Relaxed structures: Pm-3n Mo3Ga(100) on R-3c AlF3(01-12)

1 cell of Mo3Ga(100) on 1 of AlF3(01-12), with [001] along [2-1-10]; the film is strained by +1.2% and −2.8% in the plane and +0.5% along its normal. The learned potential PET-MAD placed the film on the substrate, for up to three pairs of terminations. DFT then relaxed up to 6 Å on each side of the interface, with the rest of the substrate held and the rest of the film rigid, and the same atoms of each slab alone.

The interface (12 Al, 36 F, 5 Ga and 15 Mo atoms), relaxed in r2SCAN+rVV10:
68
Lattice="4.7951 0 0 0 4.9969 0 0 0 48" pbc="T T F"
F 4.311 1.122 7.194
F 1.106 4.502 8.52
F 1.519 2.048 8.575
Al 0.034 0.986 8.775
Al 2.393 3.463 9.124
F 3.426 4.879 9.237
F 3.85 2.482 9.286
F 0.468 0.884 10.629
F 1.852 3.39 10.768
F 3.352 1.811 12.07
F 3.835 4.304 12.067
Al 0.007 0.793 12.389
Al 2.402 3.288 12.468
F 0.957 2.273 12.786
F 1.441 4.771 12.786
F 4.311 0.692 14.165
F 2.882 3.191 14.165
F 1.441 1.61 15.544
F 0.957 4.108 15.544
Al 0 0.593 15.894
Al 2.398 3.092 15.894
F 3.839 2.075 16.243
F 3.354 4.573 16.243
F 0.484 0.494 17.622
F 1.913 2.993 17.622
F 3.354 1.412 19.002
F 3.839 3.911 19.002
Al 0 0.395 19.351
Al 2.398 2.894 19.351
F 0.957 1.877 19.7
F 1.441 4.376 19.7
F 4.311 0.297 21.079
F 2.882 2.795 21.079
F 1.447 1.214 22.479
F 0.951 3.709 22.477
Al 4.791 0.202 22.809
Al 2.401 2.701 22.821
F 3.848 1.693 23.155
F 3.343 4.192 23.151
F 0.439 0.096 24.539
F 1.97 2.612 24.57
F 3.325 1.013 26.046
F 3.822 3.564 26.077
Al 4.793 0.038 26.279
Al 2.36 2.531 26.341
F 0.885 1.527 26.566
F 1.408 4.042 26.611
F 2.695 2.417 28.033
Ga 0.239 4.894 29.678
Mo 1.374 2.395 29.944
Mo 3.918 2.395 29.938
Mo 2.634 4.889 30.854
Mo 0.251 1.138 32.251
Ga 2.649 2.396 32.282
Mo 0.251 3.651 32.251
Mo 2.65 4.895 33.413
Mo 1.448 2.395 34.719
Mo 3.847 2.396 34.72
Ga 0.251 4.894 34.72
Mo 2.648 4.895 35.938
Mo 0.25 1.133 37.199
Ga 2.648 2.394 37.163
Mo 0.25 3.656 37.207
Mo 2.649 4.895 38.457
Mo 1.459 2.407 39.596
Mo 3.838 2.409 39.592
Ga 0.251 4.901 39.732
Mo 2.652 4.808 40.765

The slab of R-3c AlF3(01-12) alone (12 Al and 36 F atoms), relaxed in r2SCAN+rVV10:
48
Lattice="4.7951 0 0 0 4.9969 0 0 0 34.56" pbc="T T F"
F 4.311 1.122 6.852
F 1.519 2.048 8.233
F 1.106 4.502 8.178
Al 0.034 0.986 8.434
Al 2.393 3.463 8.783
F 3.85 2.482 8.945
F 3.426 4.879 8.896
F 0.468 0.884 10.287
F 1.852 3.39 10.427
F 3.352 1.811 11.728
F 3.835 4.304 11.725
Al 0.007 0.793 12.048
Al 2.402 3.288 12.127
F 0.957 2.273 12.444
F 1.441 4.771 12.444
F 4.311 0.692 13.824
F 2.882 3.191 13.824
F 1.441 1.61 15.203
F 0.957 4.108 15.203
Al 0 0.593 15.552
Al 2.398 3.092 15.552
F 3.839 2.075 15.901
F 3.354 4.573 15.901
F 0.484 0.494 17.281
F 1.913 2.993 17.281
F 3.354 1.412 18.66
F 3.839 3.911 18.66
Al 0 0.395 19.009
Al 2.398 2.894 19.009
F 0.957 1.877 19.359
F 1.441 4.376 19.359
F 4.311 0.297 20.738
F 2.882 2.795 20.738
F 1.465 1.216 22.108
F 0.975 3.701 22.117
Al 0.02 0.195 22.431
Al 2.413 2.691 22.514
F 3.863 1.672 22.827
F 3.381 4.176 22.831
F 0.566 0.094 24.133
F 1.952 2.594 24.269
F 3.374 1.004 25.619
F 3.791 3.603 25.639
Al 0.03 0.018 25.778
Al 2.391 2.498 26.114
F 0.916 1.425 26.324
F 1.315 3.971 26.362
F 2.904 2.404 27.693

The strained slab of Pm-3n Mo3Ga(100) alone (5 Ga and 15 Mo atoms), relaxed in r2SCAN+rVV10:
20
Lattice="4.7951 0 0 0 4.9969 0 0 0 25.6" pbc="T T F"
Ga 0.236 4.907 7.228
Mo 1.431 2.409 7.538
Mo 3.835 2.407 7.537
Mo 2.633 4.904 8.444
Mo 0.237 1.144 9.815
Mo 0.237 3.672 9.814
Ga 2.634 2.408 9.88
Mo 2.634 4.907 11.023
Mo 1.434 2.408 12.3
Mo 3.833 2.409 12.302
Ga 0.237 4.907 12.302
Mo 2.634 4.908 13.52
Ga 2.634 2.407 14.745
Mo 0.235 1.146 14.781
Mo 0.236 3.669 14.789
Mo 2.635 4.908 16.039
Mo 1.445 2.42 17.177
Mo 3.824 2.422 17.174
Ga 0.237 4.914 17.314
Mo 2.637 4.821 18.346

The interface (12 Al, 36 F, 5 Ga and 15 Mo atoms), relaxed in r2SCAN+rVV10:
68
Lattice="4.7951 0 0 0 4.9969 0 0 0 48" pbc="T T F"
F 4.311 1.122 6.967
F 1.519 2.048 8.348
F 1.106 4.502 8.293
Al 0.034 0.986 8.549
Al 2.393 3.463 8.898
F 3.426 4.879 9.011
F 3.85 2.482 9.06
F 0.468 0.884 10.403
F 1.852 3.39 10.542
F 3.352 1.811 11.844
F 3.835 4.304 11.84
Al 0.007 0.793 12.163
Al 2.402 3.288 12.242
F 0.957 2.273 12.56
F 1.441 4.771 12.56
F 4.311 0.692 13.939
F 2.882 3.191 13.939
F 1.441 1.61 15.318
F 0.957 4.108 15.318
Al 0 0.593 15.667
Al 2.398 3.092 15.667
F 3.839 2.075 16.017
F 3.354 4.573 16.017
F 0.484 0.494 17.396
F 1.913 2.993 17.396
F 3.354 1.412 18.775
F 3.839 3.911 18.775
Al 0 0.395 19.124
Al 2.398 2.894 19.124
F 0.957 1.877 19.474
F 1.441 4.376 19.474
F 4.311 0.297 20.853
F 2.882 2.795 20.853
F 1.451 1.216 22.231
F 0.96 3.709 22.238
Al 0.005 0.2 22.574
Al 2.403 2.697 22.599
F 3.848 1.684 22.934
F 3.358 4.183 22.937
F 0.504 0.112 24.294
F 1.936 2.595 24.341
F 3.35 1.002 25.744
F 3.825 3.569 25.726
Al 0.018 0.023 26.002
Al 2.383 2.506 26.105
F 0.918 1.483 26.411
F 1.397 4 26.414
F 2.884 2.439 27.737
Mo 2.889 3.694 29.515
Ga 2.744 1.159 30.495
Mo 0.35 4.881 30.625
Mo 0.356 2.395 30.663
Mo 2.765 3.658 31.856
Mo 1.567 1.151 33.072
Mo 3.955 1.151 33.065
Ga 0.364 3.655 33.099
Mo 2.759 3.645 34.346
Ga 2.76 1.145 35.566
Mo 0.363 2.399 35.567
Mo 0.362 4.888 35.565
Mo 2.76 3.644 36.799
Ga 0.363 3.643 37.944
Mo 1.573 1.145 38.032
Mo 3.949 1.146 38.03
Mo 2.762 3.641 39.383
Mo 0.368 2.412 40.253
Mo 0.365 4.876 40.251
Ga 2.764 1.142 40.6

The strained slab of Pm-3n Mo3Ga(100) alone (5 Ga and 15 Mo atoms), relaxed in r2SCAN+rVV10:
20
Lattice="4.7951 0 0 0 4.9969 0 0 0 25.6" pbc="T T F"
Mo 3.19 2.783 7.283
Ga 3.188 0.285 8.172
Mo 0.79 1.546 8.401
Mo 0.791 4.02 8.402
Mo 3.185 2.783 9.584
Mo 1.994 0.285 10.804
Mo 4.38 0.284 10.802
Ga 0.789 2.783 10.843
Mo 3.187 2.783 12.093
Ga 3.188 0.285 13.304
Mo 0.791 1.539 13.305
Mo 0.79 4.027 13.304
Mo 3.189 2.784 14.537
Ga 0.791 2.783 15.682
Mo 2.001 0.285 15.771
Mo 4.377 0.285 15.769
Mo 3.191 2.78 17.121
Mo 0.797 1.552 17.991
Mo 0.793 4.016 17.989
Ga 3.192 0.281 18.338
